Relaxed structures: Sb4Te3

In Sb4Te3, one Sb atom in 16 (6-fold site) was replaced by Ti, V or Ga. All runs used one cell of 28 atoms, in which the atoms and the lattice relaxed.

Ti substituting for Sb (6-fold site) in Sb4Te3 (R-3m), 1 in 16, spin-polarized, relaxed in r2SCAN (VASP):
{"group": "R3m", "cell": {"a": 8.586, "c": 43.266}, "sites": [["Sb", "3a", 0, 0, 0.1494], ["Sb", "3a", 0, 0, 0.7155], ["Sb", "3a", 0, 0, 0.851], ["Sb", "9b", 0.1667, 0.3334, 0.4821], ["Sb", "9b", 0.167, 0.3339, 0.1846], ["Sb", "9b", 0.1674, 0.3349, 0.6198], ["Sb", "9b", 0.1686, 0.3373, 0.0438], ["Te", "3a", 0, 0, 0.4175], ["Te", "3a", 0, 0, 0.5808], ["Te", "3a", 0, 0, 0.9994], ["Te", "9b", 0.0185, 0.5092, 0.9978], ["Te", "9b", 0.1668, 0.3335, 0.7513], ["Te", "9b", 0.1776, 0.3552, 0.9189], ["Ti", "3a", 0, 0, 0.2914]]}

Ti substituting for Sb (6-fold site) in Sb4Te3 (R-3m), 1 in 16, spin-polarized, relaxed in PBEsol (VASP):
{"group": "R3m", "cell": {"a": 8.559, "c": 40.416}, "sites": [["Sb", "3a", 0, 0, 0.148], ["Sb", "3a", 0, 0, 0.7161], ["Sb", "3a", 0, 0, 0.853], ["Sb", "9b", 0.0007, 0.5004, 0.8529], ["Sb", "9b", 0.1673, 0.3345, 0.4811], ["Sb", "9b", 0.1673, 0.3346, 0.6177], ["Sb", "9b", 0.1681, 0.3361, 0.0463], ["Te", "3a", 0, 0, 0.4226], ["Te", "3a", 0, 0, 0.5763], ["Te", "3a", 0, 0, 0.9995], ["Te", "9b", 0.0008, 0.5004, 0.4224], ["Te", "9b", 0.0201, 0.51, 0.9966], ["Te", "9b", 0.182, 0.364, 0.9145], ["Ti", "3a", 0, 0, 0.2898]]}

V substituting for Sb (6-fold site) in Sb4Te3 (R-3m), 1 in 16, spin-polarized, relaxed in r2SCAN (VASP):
{"group": "R3m", "cell": {"a": 8.571, "c": 42.899}, "sites": [["Sb", "3a", 0, 0, 0.1496], ["Sb", "3a", 0, 0, 0.7153], ["Sb", "3a", 0, 0, 0.8519], ["Sb", "9b", 0.0003, 0.5002, 0.8519], ["Sb", "9b", 0.1669, 0.3339, 0.4827], ["Sb", "9b", 0.1679, 0.3359, 0.6192], ["Sb", "9b", 0.1694, 0.3387, 0.0437], ["Te", "3a", 0, 0, 0.4182], ["Te", "3a", 0, 0, 0.5799], ["Te", "3a", 0, 0, 0.9993], ["Te", "9b", 0.0006, 0.5003, 0.4184], ["Te", "9b", 0.0189, 0.5094, 0.9977], ["Te", "9b", 0.1776, 0.3553, 0.918], ["V", "3a", 0, 0, 0.2909]]}

V substituting for Sb (6-fold site) in Sb4Te3 (R-3m), 1 in 16, spin-polarized, relaxed in PBEsol (VASP):
{"group": "R3m", "cell": {"a": 8.531, "c": 40.367}, "sites": [["Sb", "3a", 0, 0, 0.3523], ["Sb", "3a", 0, 0, 0.6459], ["Sb", "3a", 0, 0, 0.7849], ["Sb", "9b", 0.0015, 0.5008, 0.2156], ["Sb", "9b", 0.0022, 0.5011, 0.3517], ["Sb", "9b", 0.0043, 0.5021, 0.7873], ["Sb", "9b", 0.1675, 0.335, 0.9801], ["Te", "3a", 0, 0, 0.0768], ["Te", "3a", 0, 0, 0.5004], ["Te", "3a", 0, 0, 0.9241], ["Te", "9b", 0.031, 0.5155, 0.9187], ["Te", "9b", 0.1672, 0.3344, 0.411], ["Te", "9b", 0.178, 0.3559, 0.8371], ["V", "3a", 0, 0, 0.211]]}

Ga substituting for Sb (6-fold site) in Sb4Te3 (R-3m), 1 in 16, relaxed in r2SCAN (VASP):
{"group": "R3m", "cell": {"a": 8.572, "c": 42.611}, "sites": [["Ga", "3a", 0, 0, 0.2859], ["Sb", "3a", 0, 0, 0.1476], ["Sb", "3a", 0, 0, 0.7072], ["Sb", "3a", 0, 0, 0.8535], ["Sb", "9b", 0.0011, 0.5005, 0.7139], ["Sb", "9b", 0.002, 0.501, 0.8512], ["Sb", "9b", 0.1672, 0.3345, 0.6198], ["Sb", "9b", 0.1684, 0.3367, 0.4827], ["Te", "3a", 0, 0, 0.0003], ["Te", "3a", 0, 0, 0.421], ["Te", "3a", 0, 0, 0.5796], ["Te", "9b", 0.0041, 0.502, 0.4193], ["Te", "9b", 0.0075, 0.5037, 0.9995], ["Te", "9b", 0.1718, 0.3436, 0.9152]]}

Ga substituting for Sb (6-fold site) in Sb4Te3 (R-3m), 1 in 16, relaxed in PBEsol (VASP):
{"group": "R3m", "cell": {"a": 8.51, "c": 40.673}, "sites": [["Ga", "3a", 0, 0, 0.2144], ["Sb", "3a", 0, 0, 0.3536], ["Sb", "3a", 0, 0, 0.6447], ["Sb", "3a", 0, 0, 0.7904], ["Sb", "9b", 0.0011, 0.5005, 0.785], ["Sb", "9b", 0.0015, 0.5008, 0.2152], ["Sb", "9b", 0.0045, 0.5022, 0.3517], ["Sb", "9b", 0.1678, 0.3356, 0.981], ["Te", "3a", 0, 0, 0.0753], ["Te", "3a", 0, 0, 0.4998], ["Te", "3a", 0, 0, 0.9241], ["Te", "9b", 0.0118, 0.5059, 0.9218], ["Te", "9b", 0.1693, 0.3385, 0.4104], ["Te", "9b", 0.1713, 0.3427, 0.8342]]}
